Relaxed structures: SrY2F8

In SrY2F8, a fraction x of the Y atoms was replaced by La. Every composition used one cell of 11 atoms with 2 of these sites, and the atoms and the lattice relaxed.

SrY2F8 (C2/m), relaxed in vdW-DF-cx (SIESTA):
{"group": "C2/m", "cell": {"a": 6.894, "b": 10.258, "c": 4.202, "beta": 102.06}, "sites": [["F", "4g", 0, 0.247, 0], ["F", "4i", 0.12, 0.5, 0.7967], ["F", "8j", 0.1883, 0.1348, 0.5707], ["Sr", "2a", 0, 0, 0], ["Y", "4h", 0, 0.3223, 0.5]]}

SrLaYF8 (C2), relaxed in PBEsol (our DFT code):
{"group": "C2", "cell": {"a": 7.045, "b": 10.443, "c": 4.286, "beta": 103.02}, "sites": [["F", "2a", 0, 0.232, 0], ["F", "2a", 0, 0.7545, 0], ["F", "4c", 0.1281, 0.5096, 0.8002], ["F", "4c", 0.1808, 0.8641, 0.5805], ["F", "4c", 0.1986, 0.1328, 0.5721], ["La", "2b", 0, 0.3232, 0.5], ["Sr", "2a", 0, 0.9966, 0], ["Y", "2b", 0, 0.6808, 0.5]]}

SrLaYF8 (C2), relaxed in vdW-DF-cx (SIESTA):
{"group": "C2", "cell": {"a": 7.075, "b": 10.531, "c": 4.292, "beta": 103.32}, "sites": [["F", "2a", 0, 0.2319, 0], ["F", "2a", 0, 0.7546, 0], ["F", "4c", 0.1272, 0.5097, 0.8052], ["F", "4c", 0.1806, 0.8647, 0.5793], ["F", "4c", 0.1976, 0.1317, 0.5696], ["La", "2b", 0, 0.324, 0.5], ["Sr", "2a", 0, 0.997, 0], ["Y", "2b", 0, 0.6803, 0.5]]}

SrLa2F8 (C2/m), unstable to distortion according to a learned potential, relaxed in PBEsol (our DFT code):
{"group": "C2/m", "cell": {"a": 7.207, "b": 10.714, "c": 4.38, "beta": 104.05}, "sites": [["F", "4g", 0, 0.2329, 0], ["F", "4i", 0.1368, 0.5, 0.8074], ["F", "8j", 0.1887, 0.1325, 0.5746], ["La", "4h", 0, 0.3207, 0.5], ["Sr", "2a", 0, 0, 0]]}

SrLa2F8 (C2/m), unstable to distortion according to a learned potential, relaxed in vdW-DF-cx (SIESTA):
{"group": "C2/m", "cell": {"a": 7.239, "b": 10.812, "c": 4.381, "beta": 104.27}, "sites": [["F", "4g", 0, 0.2327, 0], ["F", "4i", 0.1355, 0.5, 0.8131], ["F", "8j", 0.1877, 0.1316, 0.5724], ["La", "4h", 0, 0.3214, 0.5], ["Sr", "2a", 0, 0, 0]]}
